Relaxed crystal structures

NbTe4Br (C2/c), relaxed in r2SCAN+rVV10:
{"group": "C2/c", "cell": {"a": 8.906, "b": 13.297, "c": 6.703, "beta": 111.37}, "sites": [["Nb", "4e", 0, 0.0006, 0.25], ["Te", "8f", 0.0631, 0.1706, 0.5317], ["Te", "8f", 0.2458, 0.0824, 0.1183], ["Br", "4e", 0, 0.4228, 0.25]]}

SbTeBr (P3m1), relaxed in r2SCAN+rVV10:
{"group": "P3m1", "cell": {"a": 4.184, "c": 6.588}, "sites": [["Sb", "1a", 0, 0, 0], ["Te", "1b", "1/3", "2/3", 0.2598], ["Br", "1c", "2/3", "1/3", 0.7166]]}

ScRhTe (F-43m), relaxed in r2SCAN+rVV10:
{"group": "F-43m", "cell": {"a": 6.258}, "sites": [["Sc", "4a", 0, 0, 0], ["Rh", "4c", 0.25, 0.25, 0.25], ["Te", "4b", 0.5, 0.5, 0.5]]}

ThTe2Br2 (C2/m), relaxed in r2SCAN+rVV10:
{"group": "C2/m", "cell": {"a": 7.335, "b": 14.006, "c": 7.409, "beta": 111.47}, "sites": [["Th", "4g", 0, 0.1478, 0], ["Te", "4i", 0.1374, 0, 0.3588], ["Te", "4i", 0.3595, 0, 0.1273], ["Br", "8j", 0.2173, 0.2152, 0.7501]]}
